Relaxed structures from a DFT study of Pb substituting for Cu at the Σ5 (210)[001] symmetric tilt grain boundary in fcc Cu; one Pb atom per 0.14 nm² of boundary, pulled along its normal at 0 K with the lateral lattice held, 30-site bicrystal 3.6 Å across at its narrowest with boundaries 12 Å apart

They can include metastable forms, forms that only their symmetry keeps from distorting, and reference structures, such as a clean host or a free molecule. Many lattices were held, and may come from another functional. Learned potentials proposed many of the starting structures, and made any amorphous part.

A periodic cell (28 Cu and 2 Pb atoms), relaxed in RPBE with the lattice held, which leaves a tensile stress of 7.5 GPa along z:
30
Lattice="3.6801 0 0 -1.84 4.1144 0 0 0 30.7419" pbc="T T T"
Cu 0.92 2.384 2.128
Cu 2.759 0.744 2.951
Cu -0.921 3.224 3.784
Cu 0.918 1.589 4.65
Cu 0.917 4.074 5.518
Cu -0.923 2.448 6.378
Cu 0.916 0.816 7.233
Cu 0.916 3.296 8.103
Cu 2.756 1.664 8.958
Cu 0.915 0.039 9.819
Cu 0.915 2.524 10.687
Cu 2.753 0.889 11.553
Cu -0.927 3.368 12.385
Cu 0.912 1.728 13.209
Pb 2.742 0.163 15.401
Cu 0.903 1.734 17.506
Cu -0.936 3.373 18.327
Cu 2.744 0.893 19.165
Cu 0.905 2.528 20.029
Cu 0.906 0.041 20.897
Cu 2.746 1.667 21.756
Cu 0.907 3.298 22.613
Cu 0.907 0.816 23.482
Cu -0.933 2.447 24.336
Cu 0.908 4.072 25.198
Cu 0.908 1.586 26.065
Cu -0.93 3.22 26.931
Cu 2.75 0.741 27.765
Cu 0.911 2.379 28.589
Pb -0.92 3.954 30.718
